Relaxed structures from a DFT study of the 180° domain wall on (10-10) in wurtzite Ga0.750Sc0.250N

They can include metastable forms and reference structures, such as a clean host or a free molecule. Learned potentials proposed many of the starting structures, and made any amorphous part.

The alloy with the wall at one place (81 Ga, 108 N and 27 Sc atoms), relaxed in r2SCAN+rVV10:
216
Lattice="10.3894 0 0.0068 0 9.8012 -0.001 0.0169 1.6309 25.5387" pbc="T T T"
N 2.902 2.258 0.938
N 8.04 5.608 0.908
Sc 10.16 5.626 0.945
N 2.759 5.723 0.91
N 8.127 8.786 0.898
Ga 4.876 2.311 1.012
Ga 10.048 2.361 1.035
Ga 4.808 5.676 0.956
Ga 4.838 8.904 1.014
Ga 10.09 8.902 1.024
N 8.052 2.438 1.081
N 2.861 8.896 1.187
Ga 7.462 7.217 1.79
N 5.518 7.259 1.764
N 0.253 0.736 1.924
Ga 2.231 0.747 1.934
N 5.424 0.717 1.937
Sc 7.492 0.66 1.911
N 0.307 3.908 1.95
Sc 2.368 3.964 1.939
N 5.388 4.021 1.911
Ga 7.405 4.066 1.881
N 0.287 7.347 1.979
Ga 2.227 7.27 1.971
N 8.095 4.121 3.706
N 7.995 7.25 3.716
Ga 10.051 0.716 3.827
Ga 4.799 0.779 3.792
N 2.846 0.851 3.787
Ga 10.039 4.008 3.779
N 2.882 7.136 3.794
Sc 4.948 7.194 3.754
Ga 9.983 7.261 3.801
N 8.121 0.634 3.865
Ga 4.834 3.98 3.859
N 2.894 4.001 3.953
N 0.248 2.382 4.724
N 5.403 2.363 4.748
Sc 7.491 2.397 4.71
N 0.268 5.624 4.701
Ga 7.475 5.643 4.719
N 0.198 8.871 4.708
Sc 2.272 8.884 4.736
Ga 7.441 8.852 4.708
N 5.458 8.966 4.665
Ga 2.226 2.396 4.786
N 5.527 5.509 4.83
Ga 2.231 5.608 4.784
N 8.136 5.705 6.54
Ga 4.784 2.391 6.617
N 8.16 2.43 6.631
Ga 10.085 2.397 6.61
N 2.854 5.627 6.647
Ga 10.07 5.638 6.575
N 8.019 8.772 6.573
Ga 10.003 8.85 6.556
N 2.807 2.358 6.665
Ga 4.814 5.558 6.652
N 2.863 8.9 6.73
Sc 4.935 8.881 6.664
N 0.206 0.703 7.445
N 0.312 7.262 7.439
N 5.495 0.848 7.534
Ga 2.188 0.721 7.561
Sc 7.559 0.737 7.585
N 0.266 4.021 7.585
Ga 2.241 4.011 7.588
N 5.373 3.965 7.605
Sc 7.463 4.064 7.603
N 5.49 7.099 7.615
Ga 2.257 7.249 7.568
Ga 7.439 7.197 7.557
N 2.878 4.02 9.444
N 8.014 7.217 9.433
Sc 10.092 7.226 9.442
N 2.703 0.743 9.461
Sc 10.156 0.746 9.51
Sc 4.835 0.781 9.465
Ga 4.835 4.016 9.49
Ga 10.055 4.022 9.504
N 2.851 7.225 9.451
Ga 4.844 7.178 9.454
N 8.053 0.739 9.604
N 8.107 4.037 9.572
N 5.488 8.804 10.29
Ga 2.25 2.436 10.384
Ga 7.444 2.418 10.437
N 0.319 2.473 10.444
Ga 2.267 5.605 10.42
N 5.453 5.608 10.449
Ga 7.417 5.636 10.447
Ga 7.437 8.84 10.365
Ga 2.254 8.852 10.393
N 5.496 2.471 10.478
N 0.33 5.565 10.451
N 0.315 8.855 10.525
N 2.918 2.458 12.203
N 8.109 2.479 12.238
N 2.868 8.828 12.223
N 8.04 8.781 12.219
Ga 4.87 2.424 12.327
Ga 10.032 2.427 12.263
N 2.886 5.63 12.296
Ga 4.841 5.59 12.333
N 8.091 5.635 12.299
Ga 10.041 5.624 12.285
Ga 10.008 8.84 12.334
Sc 4.938 8.853 12.291
N 0.277 4.013 13.11
Ga 2.248 3.997 13.136
Ga 2.237 7.266 13.142
N 5.497 4.005 13.222
Ga 7.474 4.011 13.163
N 5.501 7.142 13.247
N 0.246 7.234 13.217
Ga 7.473 7.227 13.192
Sc 2.248 10.552 13.176
Sc 7.636 10.556 13.247
N 0.073 10.542 13.251
N 5.461 10.617 13.254
N 2.371 3.869 15.082
N 7.639 3.885 15.118
N 2.346 7.396 15.087
N 7.556 7.392 15.141
Sc 0.274 3.924 15.158
Ga 5.595 3.947 15.164
Ga 0.368 7.312 15.188
Ga 5.578 7.291 15.177
Ga 0.343 10.51 15.235
N 2.33 10.56 15.228
Ga 5.577 10.552 15.206
N 7.536 10.55 15.305
Sc 2.943 5.621 15.97
N 5.046 5.615 15.991
Ga 2.98 8.949 16.045
Ga 2.981 2.343 16.103
N 4.949 2.355 16.11
Sc 8.134 5.646 16.082
N 10.242 5.7 16.135
N 4.937 8.913 16.083
Ga 8.174 8.947 16.104
N 10.123 8.9 16.102
N 10.101 2.233 16.217
Ga 8.165 2.32 16.173
Ga 0.395 8.938 17.945
N 2.334 8.996 17.874
N 7.532 8.997 17.941
Ga 0.393 2.319 18.021
N 2.343 2.348 17.98
Ga 5.582 2.314 17.979
N 7.543 2.372 18.032
Ga 0.44 5.617 17.991
N 2.421 5.559 17.979
Sc 5.503 5.595 18.007
Ga 5.587 8.957 17.964
N 7.563 5.528 18.059
N 4.888 3.85 18.887
Ga 2.955 3.947 18.904
N 10.188 3.979 18.922
Sc 2.926 7.322 18.946
Sc 8.152 7.287 18.93
N 10.272 7.279 18.872
Ga 2.982 10.526 18.87
N 4.946 10.529 18.927
Ga 8.174 10.548 18.916
N 10.133 10.515 18.946
Ga 8.223 3.953 18.962
N 5.04 7.385 18.971
N 2.329 10.382 20.709
Sc 5.581 3.93 20.814
Ga 0.386 3.97 20.801
N 7.667 3.952 20.843
N 2.351 4.066 20.756
Ga 5.617 7.32 20.841
Ga 0.379 10.501 20.79
Ga 5.587 10.5 20.81
N 7.551 10.514 20.779
Sc 0.324 7.263 20.897
N 2.374 7.26 20.924
N 7.607 7.266 20.93
N 4.923 5.699 21.646
Sc 2.899 2.311 21.722
Ga 8.235 2.297 21.731
Ga 2.981 5.636 21.729
Ga 3.028 8.871 21.742
N 4.966 2.24 21.826
N 10.221 2.333 21.753
N 10.157 5.487 21.821
Ga 8.211 5.594 21.779
N 4.992 8.912 21.79
Ga 8.149 8.937 21.787
N 10.079 9.021 21.807
N 2.325 8.837 23.548
N 7.584 2.207 23.574
Ga 0.433 5.569 23.644
N 2.427 5.596 23.647
Sc 5.495 5.677 23.63
N 7.555 5.702 23.594
Ga 0.393 8.904 23.59
N 7.544 8.892 23.643
Ga 5.616 2.253 23.665
Ga 0.378 2.391 23.662
N 2.308 2.439 23.676
Ga 5.583 8.945 23.689
N 10.184 7.251 24.402
Ga 2.935 7.29 24.492
Ga 8.19 7.272 24.485
Ga 8.243 10.459 24.509
N 5.072 3.888 24.597
Ga 3.016 3.963 24.551
Sc 8.087 3.98 24.562
N 10.198 3.993 24.607
N 4.905 7.377 24.578
N 4.948 10.522 24.603
N 10.277 10.525 24.583
Sc 2.827 10.514 24.65

The alloy with the wall at one place (81 Ga, 108 N and 27 Sc atoms), relaxed in r2SCAN+rVV10:
216
Lattice="10.3894 0 -0.0012 0 9.8012 -0.0011 -0.0026 1.6305 25.5314" pbc="T T T"
N 2.839 2.495 0.92
N 8.065 2.495 0.931
N 2.759 8.778 0.907
N 8.04 8.775 0.916
Ga 4.822 2.389 0.978
Ga 10.04 2.415 1.006
Ga 4.824 5.651 1.011
Sc 10.133 8.819 0.969
Ga 4.808 8.851 0.968
Ga 10.063 5.611 1.053
N 2.865 5.652 1.101
N 8.077 5.657 1.059
N 5.371 0.718 1.79
Sc 7.479 0.718 1.817
N 0.147 0.795 1.943
Sc 2.254 0.751 1.853
N 0.281 4.002 1.913
Ga 2.229 4.044 1.894
N 5.467 4.01 1.891
Ga 7.425 4.051 1.881
Ga 7.421 7.245 1.923
N 5.452 7.256 1.915
N 0.307 7.133 2.028
Ga 2.241 7.219 1.977
N 2.872 4.089 3.723
N 8.071 4.104 3.721
N 2.826 0.641 3.813
N 7.994 0.647 3.842
Sc 4.883 0.692 3.796
Ga 9.973 0.717 3.817
Ga 10.013 4.037 3.765
Ga 4.814 4.056 3.768
Ga 4.819 7.215 3.786
Ga 10.017 7.22 3.836
N 2.857 7.272 3.839
N 8.068 7.25 3.797
N 0.154 2.382 4.677
Sc 2.271 2.383 4.734
Ga 2.233 5.627 4.711
N 5.465 5.628 4.723
Ga 7.422 5.65 4.702
N 5.525 8.758 4.671
Ga 7.453 8.823 4.744
N 0.21 8.877 4.745
Ga 2.187 8.88 4.744
Sc 7.458 2.422 4.766
N 5.34 2.473 4.781
N 0.266 5.616 4.765
N 2.907 5.511 6.545
Ga 4.85 5.569 6.605
N 8.028 5.596 6.574
Ga 9.991 5.637 6.614
Ga 9.965 8.846 6.628
Sc 4.919 8.861 6.616
N 2.843 8.95 6.571
N 2.793 2.336 6.747
Ga 4.782 2.413 6.661
N 8.045 2.394 6.727
Sc 10.098 2.374 6.706
N 7.979 8.868 6.654
N 5.478 0.826 7.52
Ga 7.416 0.763 7.548
Sc 2.232 7.232 7.524
N 0.262 0.574 7.586
Ga 2.212 0.674 7.592
Ga 2.24 4.002 7.581
N 5.452 3.997 7.584
Ga 7.404 4.01 7.57
N 0.298 4.146 7.622
N 5.458 7.126 7.628
N 0.152 7.244 7.56
Ga 7.421 7.179 7.558
Ga 9.998 0.699 9.398
N 8.043 0.809 9.386
N 2.898 3.899 9.399
Ga 4.832 3.976 9.447
N 8.062 4.023 9.413
Ga 10.018 4.071 9.44
N 8.056 7.103 9.393
N 2.763 0.692 9.478
Sc 4.859 0.741 9.5
Ga 10.003 7.182 9.453
Ga 4.84 7.261 9.484
N 2.889 7.351 9.469
N 0.195 2.365 10.171
Ga 2.168 2.353 10.277
Ga 7.505 2.412 10.311
Ga 7.364 5.565 10.315
Ga 2.162 8.883 10.349
N 5.541 2.458 10.399
N 0.272 5.627 10.43
N 5.328 5.616 10.367
N 5.508 8.812 10.414
N 0.1 8.866 10.392
Sc 7.613 8.867 10.397
Sc 2.399 5.612 10.456
N 2.243 2.433 12.223
N 7.432 5.506 12.245
Sc 0.136 2.382 12.255
Ga 5.615 2.374 12.319
N 7.682 2.365 12.293
Ga 5.462 5.599 12.319
N 2.282 8.809 12.276
Ga 0.382 5.661 12.408
Ga 0.304 8.845 12.377
Ga 5.568 8.9 12.364
N 2.355 5.631 12.529
N 7.536 8.963 12.462
N 4.874 3.953 13.141
Ga 2.922 3.935 13.23
Ga 8.152 4.016 13.228
Sc 2.871 10.547 13.225
N 4.973 10.559 13.216
N 10.089 4.109 13.304
Sc 8.082 7.173 13.269
Ga 2.965 7.295 13.272
N 4.943 7.269 13.251
N 10.15 7.252 13.292
N 10.14 10.436 13.332
Ga 8.166 10.559 13.291
N 2.314 3.827 15.09
Ga 0.354 3.953 15.128
Sc 5.515 3.952 15.109
N 7.606 4.011 15.1
Ga 0.379 7.32 15.145
Ga 5.518 7.252 15.149
N 2.321 7.418 15.107
Ga 5.537 10.548 15.117
N 7.477 10.678 15.091
N 7.467 7.141 15.226
Ga 0.371 10.507 15.194
N 2.309 10.519 15.246
Sc 2.776 5.627 16.04
N 4.827 5.664 15.986
N 4.955 8.916 16.044
Ga 2.928 2.305 16.134
N 4.87 2.258 16.145
N 10.115 2.342 16.069
Ga 8.153 2.412 16.054
Ga 8.213 5.572 16.084
N 10.238 5.634 16.061
Ga 2.972 8.931 16.113
Sc 8.073 8.926 16.058
N 10.159 8.9 16.117
Ga 0.369 2.346 17.932
N 7.474 2.435 17.882
N 7.534 5.53 17.904
Sc 5.453 5.582 17.94
Ga 5.501 8.95 17.946
Ga 5.524 2.311 17.976
N 2.321 2.354 17.99
Ga 0.384 5.614 17.959
Ga 0.413 8.904 17.958
N 2.378 8.901 17.991
N 7.435 8.937 17.989
N 2.367 5.601 18.099
N 10.091 3.977 18.775
N 10.192 7.258 18.822
N 4.927 7.351 18.843
Ga 8.136 3.973 18.853
Sc 8.112 7.239 18.903
Ga 2.968 7.281 18.924
Ga 2.953 10.541 18.927
N 10.204 10.526 18.912
Ga 2.957 3.931 18.961
N 4.899 3.85 18.968
N 4.929 10.526 18.959
Sc 8.114 10.589 18.951
N 2.354 3.938 20.804
Ga 5.569 3.907 20.796
Sc 0.279 3.959 20.785
N 7.568 3.958 20.775
Sc 0.37 7.28 20.821
N 2.484 7.278 20.826
Sc 5.452 7.303 20.834
Ga 0.368 10.54 20.813
N 2.332 10.557 20.785
N 7.563 7.264 20.912
Ga 5.527 10.558 20.859
N 7.468 10.557 20.919
N 4.906 5.497 21.66
Ga 2.971 5.556 21.687
Ga 2.971 8.968 21.729
Ga 8.129 2.342 21.805
N 10.074 2.276 21.789
Ga 2.978 2.353 21.751
N 4.934 2.352 21.795
Ga 8.137 5.594 21.758
Ga 8.125 8.944 21.776
N 4.895 9.021 21.84
N 10.079 8.979 21.758
N 10.088 5.624 21.85
N 2.348 5.529 23.538
N 2.277 9.009 23.521
Ga 0.358 2.347 23.62
N 2.307 2.349 23.611
N 7.543 5.537 23.592
Sc 5.474 5.579 23.643
Ga 0.351 8.954 23.584
N 7.486 8.981 23.604
Ga 5.552 2.321 23.674
N 7.509 2.369 23.673
Ga 0.382 5.575 23.666
Ga 5.536 8.954 23.679
N 10.119 10.538 24.45
Ga 2.923 3.958 24.499
Ga 8.163 3.99 24.518
Sc 8.154 7.268 24.539
Ga 2.924 10.53 24.481
Ga 8.145 10.532 24.503
N 4.89 3.871 24.584
N 10.158 3.961 24.561
Sc 2.76 7.296 24.572
N 4.93 7.346 24.591
N 10.328 7.275 24.599
N 4.898 10.536 24.562

The alloy with the wall at one place (81 Ga, 108 N and 27 Sc atoms), relaxed in r2SCAN+rVV10:
216
Lattice="10.3894 0 0 0 9.8012 0 -0.0054 1.6276 25.5316" pbc="T T T"
N 2.837 2.498 0.917
N 8.064 2.497 0.934
N 2.757 8.782 0.908
N 8.038 8.78 0.918
Ga 4.819 2.393 0.976
Ga 10.039 2.417 1.011
Ga 4.822 5.654 1.003
Sc 10.132 8.825 0.974
Ga 4.806 8.855 0.968
Ga 10.062 5.614 1.059
N 2.862 5.654 1.098
N 8.076 5.66 1.06
N 5.364 0.722 1.792
Sc 7.472 0.721 1.819
Sc 2.258 0.755 1.855
N 0.278 4.004 1.919
Ga 2.225 4.046 1.89
N 5.465 4.015 1.882
Ga 7.423 4.054 1.881
Ga 7.421 7.248 1.921
N 5.452 7.256 1.906
N 0.152 0.799 1.95
N 0.304 7.138 2.032
Ga 2.238 7.222 1.973
N 2.869 4.088 3.717
N 8.068 4.109 3.723
N 2.822 0.653 3.82
Sc 4.884 0.707 3.801
N 7.996 0.653 3.841
Ga 9.973 0.722 3.824
Ga 10.009 4.042 3.776
Ga 4.814 4.064 3.759
Ga 4.818 7.217 3.774
Ga 10.017 7.226 3.845
N 2.854 7.276 3.835
N 8.07 7.253 3.796
N 5.533 8.761 4.64
N 0.135 2.385 4.696
Sc 2.249 2.392 4.731
Ga 2.226 5.628 4.699
N 5.46 5.635 4.719
Ga 7.414 5.655 4.695
Ga 7.456 8.829 4.736
Ga 2.179 8.884 4.734
Sc 7.471 2.425 4.77
N 5.361 2.494 4.761
N 0.262 5.622 4.77
N 0.206 8.885 4.759
N 2.901 5.497 6.528
Ga 4.787 2.438 6.637
Ga 4.838 5.564 6.604
N 8.032 5.603 6.573
Ga 9.988 5.64 6.628
Sc 4.907 8.84 6.581
N 2.846 8.94 6.557
N 2.82 2.346 6.737
Sc 10.083 2.346 6.743
N 8.039 2.378 6.75
N 7.993 8.875 6.655
Ga 9.982 8.859 6.664
N 5.427 0.816 7.415
Ga 7.392 0.753 7.528
Ga 2.247 3.994 7.538
Ga 7.423 4.013 7.545
Sc 2.252 7.224 7.505
Ga 7.431 7.186 7.527
N 0.315 0.573 7.612
Ga 2.294 0.68 7.555
N 5.44 4.003 7.565
N 0.267 4.129 7.582
N 5.415 7.126 7.608
N 0.141 7.243 7.561
Ga 0.412 0.673 9.534
N 2.465 0.702 9.536
Sc 5.349 0.749 9.474
N 7.452 0.796 9.458
N 2.304 3.926 9.471
Ga 0.331 4.017 9.508
Ga 5.541 4.03 9.535
N 7.532 4.003 9.488
N 7.545 7.147 9.469
Ga 0.31 7.271 9.531
N 2.287 7.313 9.543
Ga 5.555 7.174 9.552
N 10.079 2.34 10.244
Ga 8.129 2.371 10.317
Ga 2.957 2.391 10.408
N 4.945 5.61 10.448
Ga 8.167 5.571 10.398
Sc 8.091 8.909 10.4
N 4.904 2.479 10.473
Sc 2.883 5.608 10.493
N 10.153 5.628 10.484
Ga 2.968 8.843 10.459
N 4.937 8.761 10.489
N 10.179 8.898 10.469
N 2.289 2.433 12.229
N 7.485 5.514 12.224
Sc 0.226 2.376 12.265
Ga 5.603 2.373 12.28
N 7.606 2.365 12.251
Ga 5.541 5.594 12.292
Ga 0.384 8.845 12.341
N 2.337 8.809 12.291
Ga 5.541 8.894 12.35
Ga 0.37 5.655 12.396
N 7.479 8.968 12.38
N 2.311 5.625 12.503
Ga 2.944 3.953 13.246
N 4.904 3.97 13.152
Ga 8.146 3.993 13.226
N 4.975 10.559 13.228
N 10.087 4.084 13.301
N 4.964 7.244 13.263
Sc 8.078 7.205 13.26
Ga 2.977 7.268 13.292
N 10.155 7.269 13.279
N 10.14 10.432 13.316
Sc 2.892 10.545 13.272
Ga 8.144 10.555 13.253
N 2.316 3.824 15.093
Ga 0.351 3.947 15.126
Sc 5.52 3.949 15.116
N 7.611 4.003 15.097
Ga 0.377 7.317 15.133
N 2.322 7.405 15.115
Ga 5.543 10.542 15.115
N 7.487 10.665 15.071
N 7.475 7.141 15.219
Ga 5.522 7.242 15.153
Ga 0.357 10.5 15.186
N 2.298 10.511 15.268
Ga 8.155 2.402 16.047
N 4.829 5.66 16.001
N 4.957 8.911 16.048
N 4.871 2.249 16.146
Ga 2.93 2.301 16.142
N 10.116 2.336 16.071
Sc 2.779 5.62 16.056
Ga 8.218 5.569 16.077
N 10.24 5.63 16.057
Ga 2.974 8.922 16.121
Sc 8.075 8.922 16.062
N 10.159 8.893 16.117
Ga 0.369 2.341 17.931
N 7.474 2.428 17.876
N 7.538 5.528 17.898
Sc 5.457 5.578 17.948
Ga 5.5 8.945 17.949
Ga 5.524 2.306 17.977
N 2.32 2.352 17.995
Ga 0.381 5.611 17.957
Ga 0.413 8.9 17.957
N 2.378 8.895 17.997
N 7.435 8.934 17.991
N 2.363 5.598 18.108
Ga 8.136 3.968 18.849
N 10.091 3.972 18.775
N 4.927 7.348 18.849
N 10.191 7.254 18.823
Sc 8.112 7.235 18.903
Ga 2.968 7.277 18.931
Ga 2.952 10.538 18.929
N 10.204 10.522 18.914
N 4.898 3.844 18.97
Ga 2.957 3.927 18.966
N 4.928 10.522 18.961
Sc 8.113 10.586 18.953
N 2.352 3.936 20.807
Ga 5.569 3.904 20.797
Sc 0.277 3.957 20.785
N 7.568 3.956 20.772
Sc 0.368 7.278 20.822
N 2.482 7.276 20.831
Sc 5.452 7.302 20.838
Ga 0.368 10.538 20.814
N 2.331 10.555 20.787
N 7.564 7.263 20.914
Ga 5.527 10.556 20.86
N 7.467 10.555 20.921
N 4.905 5.495 21.66
Ga 2.97 5.554 21.689
Ga 2.97 8.966 21.731
Ga 8.128 2.341 21.806
N 10.073 2.274 21.791
Ga 2.977 2.351 21.753
N 4.934 2.35 21.796
Ga 8.136 5.592 21.758
Ga 8.125 8.943 21.779
N 4.894 9.021 21.841
N 10.078 8.977 21.761
N 10.087 5.622 21.852
N 2.346 5.527 23.538
N 2.276 9.01 23.522
Ga 0.357 2.347 23.621
N 2.305 2.349 23.612
N 7.543 5.537 23.593
Sc 5.474 5.578 23.643
Ga 0.35 8.955 23.586
N 7.485 8.981 23.606
Ga 5.551 2.321 23.675
N 7.508 2.369 23.674
Ga 0.38 5.574 23.668
Ga 5.535 8.955 23.679
Ga 2.921 3.958 24.498
Ga 8.162 3.99 24.52
Sc 8.155 7.268 24.54
Ga 2.923 10.53 24.482
Ga 8.144 10.533 24.504
N 10.118 10.538 24.454
N 4.888 3.871 24.582
N 10.157 3.961 24.566
Sc 2.756 7.296 24.57
N 4.926 7.346 24.585
N 10.329 7.275 24.603
N 4.897 10.537 24.562

The alloy with the wall at one place (81 Ga, 108 N and 27 Sc atoms), relaxed in r2SCAN+rVV10:
216
Lattice="10.3894 0 0 0 9.8012 0 -0.0054 1.6276 25.5316" pbc="T T T"
N 2.85 2.495 0.926
N 8.075 2.497 0.934
N 2.769 8.779 0.913
N 8.05 8.774 0.92
Ga 4.832 2.389 0.983
Ga 10.05 2.416 1.01
Ga 4.835 5.651 1.015
Sc 10.143 8.819 0.974
Ga 4.819 8.852 0.973
Ga 10.073 5.612 1.059
N 2.876 5.653 1.107
N 8.087 5.658 1.064
N 5.384 0.718 1.794
Sc 7.491 0.718 1.821
N 0.156 0.794 1.946
Sc 2.263 0.752 1.859
N 0.291 4.003 1.916
Ga 2.239 4.045 1.898
N 5.478 4.01 1.894
Ga 7.436 4.052 1.886
Ga 7.433 7.245 1.928
N 5.463 7.257 1.918
N 0.317 7.134 2.035
Ga 2.251 7.221 1.982
N 2.882 4.092 3.726
N 8.082 4.105 3.727
N 2.838 0.642 3.817
N 8.006 0.65 3.846
Sc 4.895 0.693 3.799
Ga 9.985 0.719 3.821
Ga 10.024 4.038 3.77
Ga 4.824 4.059 3.769
Ga 4.83 7.216 3.787
Ga 10.029 7.222 3.846
N 2.868 7.275 3.843
N 8.08 7.252 3.802
N 0.172 2.383 4.675
Sc 2.289 2.385 4.739
Ga 2.243 5.629 4.712
N 5.478 5.63 4.724
Ga 7.436 5.651 4.709
N 5.538 8.758 4.671
Ga 7.466 8.825 4.749
Sc 7.465 2.425 4.769
N 5.346 2.476 4.783
N 0.276 5.615 4.773
N 0.223 8.881 4.753
Ga 2.2 8.883 4.75
N 2.915 5.514 6.541
Ga 4.859 5.572 6.6
N 8.04 5.597 6.583
Ga 10.002 5.635 6.625
Sc 4.932 8.859 6.614
Ga 9.977 8.853 6.638
N 2.856 8.957 6.578
Ga 4.794 2.418 6.663
N 8.058 2.398 6.727
Sc 10.109 2.373 6.701
N 7.993 8.87 6.657
N 2.805 2.338 6.756
N 5.502 0.826 7.505
Sc 2.248 7.234 7.529
N 0.267 0.583 7.608
Ga 2.219 0.677 7.604
Ga 7.444 0.767 7.556
Ga 2.251 4.008 7.584
N 5.463 4.005 7.582
Ga 7.416 4.009 7.582
N 0.305 4.136 7.633
N 5.468 7.123 7.632
N 0.167 7.248 7.561
Ga 7.434 7.182 7.566
Ga 10.03 0.711 9.432
N 8.058 0.817 9.401
N 2.91 3.935 9.397
Ga 4.85 4.011 9.442
N 8.05 4.006 9.425
Ga 10.011 4.043 9.446
N 8.065 7.127 9.401
Ga 10.01 7.206 9.445
N 2.774 0.689 9.481
Sc 4.859 0.733 9.465
Ga 4.852 7.232 9.486
N 2.894 7.324 9.475
N 0.266 2.374 10.253
Ga 2.214 2.364 10.301
Ga 7.442 2.408 10.353
N 5.498 2.453 10.396
N 0.239 5.626 10.421
N 5.413 5.618 10.422
Ga 7.399 5.574 10.362
N 5.487 8.807 10.433
N 0.18 8.867 10.416
Ga 2.179 8.878 10.393
Sc 7.553 8.877 10.395
Sc 2.316 5.612 10.459
N 8.005 2.35 12.228
Ga 4.813 2.424 12.201
N 2.845 2.47 12.158
N 8.08 5.507 12.18
N 2.866 8.775 12.207
Sc 10.095 2.338 12.275
Ga 4.849 5.642 12.323
Ga 10.019 5.612 12.28
Ga 4.821 8.816 12.262
Ga 10.054 8.918 12.343
N 8.107 9.016 12.383
N 2.908 5.638 12.465
N 5.468 3.986 13.088
Ga 7.453 3.961 13.125
Ga 7.349 10.601 13.149
Ga 2.265 3.989 13.204
N 0.287 4.071 13.233
N 0.17 7.247 13.206
Sc 7.566 7.215 13.225
Ga 2.216 7.273 13.202
N 5.461 7.264 13.21
N 5.276 10.535 13.164
N 0.37 10.454 13.254
Sc 2.486 10.519 13.253
N 2.352 3.841 15.146
Sc 5.496 3.949 15.132
N 7.625 4.008 15.084
N 2.275 7.415 15.131
N 7.424 10.679 15.072
Ga 0.344 3.958 15.173
Ga 0.311 7.31 15.181
Ga 5.531 7.264 15.168
Ga 0.418 10.507 15.202
Ga 5.467 10.539 15.168
N 7.528 7.162 15.265
N 2.373 10.523 15.333
Ga 8.147 2.4 16.015
Sc 2.81 5.648 16.041
N 4.855 5.685 15.992
Sc 8.085 8.964 16.04
N 10.115 2.328 16.062
Ga 8.206 5.562 16.076
N 10.21 5.624 16.071
Ga 2.974 8.905 16.134
N 4.945 8.896 16.067
N 10.16 8.924 16.111
Ga 2.951 2.319 16.177
N 4.877 2.259 16.177
Ga 0.372 2.34 17.937
N 7.491 2.426 17.868
N 7.536 5.521 17.905
Ga 5.545 2.307 17.997
N 2.321 2.356 18.019
Ga 0.394 5.609 17.963
Sc 5.462 5.58 17.953
Ga 0.42 8.905 17.963
N 2.381 8.889 18.011
Ga 5.513 8.944 17.964
N 7.444 8.944 17.983
N 2.376 5.6 18.102
Ga 8.143 3.966 18.848
N 10.099 3.973 18.776
N 10.196 7.256 18.814
Sc 8.116 7.239 18.887
Ga 2.973 7.274 18.941
N 4.935 7.346 18.859
Ga 2.958 10.537 18.937
N 10.211 10.522 18.918
N 4.907 3.846 18.977
Ga 2.963 3.932 18.975
N 4.936 10.521 18.97
Sc 8.121 10.588 18.954
N 2.361 3.939 20.817
Ga 5.578 3.905 20.804
Sc 0.286 3.955 20.788
N 7.577 3.953 20.774
Sc 0.368 7.278 20.82
N 2.483 7.273 20.839
Sc 5.47 7.3 20.844
Ga 0.378 10.538 20.819
N 2.341 10.553 20.796
N 7.581 7.263 20.906
Ga 5.534 10.554 20.869
N 7.474 10.554 20.924
N 4.915 5.496 21.667
Ga 2.978 5.555 21.698
Ga 2.978 8.962 21.737
N 4.942 2.35 21.802
Ga 8.136 2.34 21.809
N 10.082 2.273 21.794
Ga 2.986 2.351 21.759
Ga 8.147 5.591 21.757
Ga 8.135 8.942 21.779
N 4.903 9.016 21.847
N 10.088 8.977 21.764
N 10.097 5.621 21.854
N 2.357 5.527 23.548
N 2.286 9.007 23.529
Ga 0.367 2.346 23.625
N 2.316 2.348 23.619
N 7.553 5.537 23.592
Sc 5.484 5.576 23.65
Ga 0.361 8.952 23.589
N 7.495 8.979 23.607
Ga 5.561 2.32 23.681
N 7.518 2.368 23.678
Ga 0.391 5.574 23.67
Ga 5.545 8.952 23.685
Ga 2.932 3.957 24.507
Ga 8.172 3.99 24.521
Sc 8.163 7.266 24.543
Ga 2.933 10.528 24.487
Ga 8.154 10.53 24.506
N 10.128 10.536 24.455
N 4.899 3.869 24.59
N 10.167 3.96 24.566
Sc 2.771 7.295 24.579
N 4.941 7.344 24.596
N 10.336 7.274 24.605
N 4.908 10.534 24.567
